Relaxed surfaces of TlAgV2O7 (C2)

Miller indices refer to the conventional cell with roughly a = 7.4 Å, b = 9.0 Å, c = 5.0 Å, beta = 103.6°. A slab's termination, or an adsorbate's site, needn't be the most stable one. Unless it was free, the lattice is the bulk crystal's, which may come from another functional.

A (101) slab with OH added as an adsorbate (4 Ag, 1 H, 29 O, 4 Tl and 8 V atoms, net moment 1 μB), relaxed in r2SCAN with the first 33 atoms held:
46
Lattice="8.9217 0 0 0 9.7808 0 0 0 24.3721" pbc="T T F"
O 8.857 0.031 6.155
V 8.668 9.635 7.713
O 0.917 5.784 7.951
O 4.337 6.666 7.961
O 8.13 7.954 8.097
O 7.348 1.022 8.247
Tl 7.207 3.09 8.218
O 7.18 5.148 8.156
O 1.241 0.223 8.453
V 8.464 6.299 8.641
Ag 1.929 3.977 8.697
V 4.209 6.55 9.551
O 8.81 3.404 9.686
O 5.664 2.761 9.784
Tl 2.681 0 10.022
Ag 6.196 0 10.022
O 2.925 2.245 9.958
O 3.811 4.89 10.022
O 2.925 7.536 10.086
O 5.664 7.02 10.26
O 8.81 6.377 10.358
V 4.209 3.231 10.493
V 8.669 3.38 11.379
O 4.349 0.234 11.514
O 1.203 9.372 11.612
O 7.386 8.856 11.786
O 8.272 1.721 11.85
O 7.386 4.366 11.914
Ag 1.735 6.611 11.85
Tl 7.142 6.611 11.85
O 1.203 3.85 12.088
O 4.349 3.207 12.186
V 8.669 0.061 12.321
V 4.19 0.416 13.243
O 2.942 5.757 13.514
O 5.822 6.091 13.495
Ag 6.066 3.834 13.584
O 5.534 1.159 13.73
O 2.817 1.39 13.693
Tl 2.777 3.535 13.69
O 4.098 8.471 13.872
O 8.818 9.687 13.905
V 4.276 6.751 14.158
O 4.594 3.656 15.067
H 4.553 4.503 15.556
O 4.336 6.429 15.718

A (101) slab with OH added as an adsorbate (4 Ag, 1 H, 29 O, 4 Tl and 8 V atoms, net moment 1 μB), relaxed in r2SCAN with the first 33 atoms held:
46
Lattice="8.9217 0 0 0 9.7808 0 0 0 24.3721" pbc="T T F"
O 8.857 0.031 6.155
V 8.668 9.635 7.713
O 0.917 5.784 7.951
O 4.337 6.666 7.961
O 8.13 7.954 8.097
O 7.348 1.022 8.247
Tl 7.207 3.09 8.218
O 7.18 5.148 8.156
O 1.241 0.223 8.453
V 8.464 6.299 8.641
Ag 1.929 3.977 8.697
V 4.209 6.55 9.551
O 8.81 3.404 9.686
O 5.664 2.761 9.784
Tl 2.681 0 10.022
Ag 6.196 0 10.022
O 2.925 2.245 9.958
O 3.811 4.89 10.022
O 2.925 7.536 10.086
O 5.664 7.02 10.26
O 8.81 6.377 10.358
V 4.209 3.231 10.493
V 8.669 3.38 11.379
O 4.349 0.234 11.514
O 1.203 9.372 11.612
O 7.386 8.856 11.786
O 8.272 1.721 11.85
O 7.386 4.366 11.914
Ag 1.735 6.611 11.85
Tl 7.142 6.611 11.85
O 1.203 3.85 12.088
O 4.349 3.207 12.186
V 8.669 0.061 12.321
Ag 6.353 2.75 12.999
O 3.243 5.802 13.135
V 4.146 0.35 13.247
O 2.827 1.339 13.579
O 6.015 6.394 13.597
Tl 2.735 3.57 13.748
O 5.548 1.066 13.86
O 3.974 8.517 13.919
O 8.8 9.712 13.904
V 4.372 6.759 14.07
O 4.211 6.254 15.573
O 2.268 4.028 15.671
H 2.805 4.818 15.866

A (101) slab (4 Ag, 28 O, 4 Tl and 8 V atoms), relaxed in r2SCAN with the first 33 atoms held:
44
Lattice="8.9217 0 0 0 9.7808 0 0 0 24.3721" pbc="T T F"
O 8.857 0.031 6.155
V 8.668 9.635 7.713
O 0.917 5.784 7.951
O 4.337 6.666 7.961
O 8.13 7.954 8.097
O 7.348 1.022 8.247
Tl 7.207 3.09 8.218
O 7.18 5.148 8.156
O 1.241 0.223 8.453
V 8.464 6.299 8.641
Ag 1.929 3.977 8.697
V 4.209 6.55 9.551
O 8.81 3.404 9.686
O 5.664 2.761 9.784
Tl 2.681 0 10.022
Ag 6.196 0 10.022
O 2.925 2.245 9.958
O 3.811 4.89 10.022
O 2.925 7.536 10.086
O 5.664 7.02 10.26
O 8.81 6.377 10.358
V 4.209 3.231 10.493
V 8.669 3.38 11.379
O 4.349 0.234 11.514
O 1.203 9.372 11.612
O 7.386 8.856 11.786
O 8.272 1.721 11.85
O 7.386 4.366 11.914
Ag 1.735 6.611 11.85
Tl 7.142 6.611 11.85
O 1.203 3.85 12.088
O 4.349 3.207 12.186
V 8.669 0.061 12.321
V 4.004 0.315 13.231
Ag 6.393 2.636 13.176
O 5.697 6.387 13.415
O 2.882 5.592 13.631
O 2.72 1.466 13.716
Tl 2.747 3.524 13.654
O 3.671 8.442 13.776
O 5.378 0.832 13.92
O 8.798 9.724 13.911
V 4.206 6.758 14.16
O 4.4 6.583 15.717

A (101) slab (4 Ag, 28 O, 4 Tl and 8 V atoms), relaxed in HSE06+D4 with the first 33 atoms held:
44
Lattice="8.9217 0 0 0 9.7808 0 0 0 24.3721" pbc="T T F"
O 8.857 0.031 6.155
V 8.668 9.635 7.713
O 0.917 5.784 7.951
O 4.337 6.666 7.961
O 8.13 7.954 8.097
O 7.348 1.022 8.247
Tl 7.207 3.09 8.218
O 7.18 5.148 8.156
O 1.241 0.223 8.453
V 8.464 6.299 8.641
Ag 1.929 3.977 8.697
V 4.209 6.55 9.551
O 8.81 3.404 9.686
O 5.664 2.761 9.784
Tl 2.681 0 10.022
Ag 6.196 0 10.022
O 2.925 2.245 9.958
O 3.811 4.89 10.022
O 2.925 7.536 10.086
O 5.664 7.02 10.26
O 8.81 6.377 10.358
V 4.209 3.231 10.493
V 8.669 3.38 11.379
O 4.349 0.234 11.514
O 1.203 9.372 11.612
O 7.386 8.856 11.786
O 8.272 1.721 11.85
O 7.386 4.366 11.914
Ag 1.735 6.611 11.85
Tl 7.142 6.611 11.85
O 1.203 3.85 12.088
O 4.349 3.207 12.186
V 8.669 0.061 12.321
V 3.999 0.276 13.213
Ag 6.391 2.629 13.226
O 5.698 6.385 13.381
Tl 2.744 3.488 13.621
O 2.75 1.45 13.701
O 2.927 5.53 13.677
O 3.661 8.396 13.712
O 5.36 0.756 13.902
O 8.794 9.729 13.893
V 4.221 6.737 14.136
O 4.447 6.625 15.678

A (101) slab with OH added as an adsorbate (4 Ag, 1 H, 29 O, 4 Tl and 8 V atoms, net moment 1 μB), relaxed in HSE06+D4 with the first 33 atoms held:
46
Lattice="8.9217 0 0 0 9.7808 0 0 0 24.3721" pbc="T T F"
O 8.857 0.031 6.155
V 8.668 9.635 7.713
O 0.917 5.784 7.951
O 4.337 6.666 7.961
O 8.13 7.954 8.097
O 7.348 1.022 8.247
Tl 7.207 3.09 8.218
O 7.18 5.148 8.156
O 1.241 0.223 8.453
V 8.464 6.299 8.641
Ag 1.929 3.977 8.697
V 4.209 6.55 9.551
O 8.81 3.404 9.686
O 5.664 2.761 9.784
Tl 2.681 0 10.022
Ag 6.196 0 10.022
O 2.925 2.245 9.958
O 3.811 4.89 10.022
O 2.925 7.536 10.086
O 5.664 7.02 10.26
O 8.81 6.377 10.358
V 4.209 3.231 10.493
V 8.669 3.38 11.379
O 4.349 0.234 11.514
O 1.203 9.372 11.612
O 7.386 8.856 11.786
O 8.272 1.721 11.85
O 7.386 4.366 11.914
Ag 1.735 6.611 11.85
Tl 7.142 6.611 11.85
O 1.203 3.85 12.088
O 4.349 3.207 12.186
V 8.669 0.061 12.321
V 4.087 0.326 13.225
O 5.781 6.126 13.437
Ag 6.065 3.906 13.53
O 2.925 5.631 13.558
O 2.77 1.392 13.672
Tl 2.782 3.474 13.68
O 5.423 0.917 13.804
O 3.901 8.364 13.772
O 8.811 9.692 13.887
V 4.222 6.698 14.126
O 4.692 3.641 15.014
H 4.653 4.448 15.555
O 4.345 6.454 15.677

A (101) slab with OH added as an adsorbate (4 Ag, 1 H, 29 O, 4 Tl and 8 V atoms, net moment 1 μB), relaxed in HSE06+D4 with the first 33 atoms held:
46
Lattice="8.9217 0 0 0 9.7808 0 0 0 24.3721" pbc="T T F"
O 8.857 0.031 6.155
V 8.668 9.635 7.713
O 0.917 5.784 7.951
O 4.337 6.666 7.961
O 8.13 7.954 8.097
O 7.348 1.022 8.247
Tl 7.207 3.09 8.218
O 7.18 5.148 8.156
O 1.241 0.223 8.453
V 8.464 6.299 8.641
Ag 1.929 3.977 8.697
V 4.209 6.55 9.551
O 8.81 3.404 9.686
O 5.664 2.761 9.784
Tl 2.681 0 10.022
Ag 6.196 0 10.022
O 2.925 2.245 9.958
O 3.811 4.89 10.022
O 2.925 7.536 10.086
O 5.664 7.02 10.26
O 8.81 6.377 10.358
V 4.209 3.231 10.493
V 8.669 3.38 11.379
O 4.349 0.234 11.514
O 1.203 9.372 11.612
O 7.386 8.856 11.786
O 8.272 1.721 11.85
O 7.386 4.366 11.914
Ag 1.735 6.611 11.85
Tl 7.142 6.611 11.85
O 1.203 3.85 12.088
O 4.349 3.207 12.186
V 8.669 0.061 12.321
Ag 6.332 2.729 12.918
V 4.165 0.337 13.221
O 3.307 5.763 13.153
O 2.884 1.327 13.565
O 6.035 6.401 13.578
Tl 2.724 3.578 13.718
O 5.598 1.079 13.792
O 4.009 8.521 13.868
O 8.798 9.725 13.886
V 4.398 6.748 14.05
O 4.252 6.289 15.55
O 2.314 3.963 15.653
H 2.825 4.761 15.866
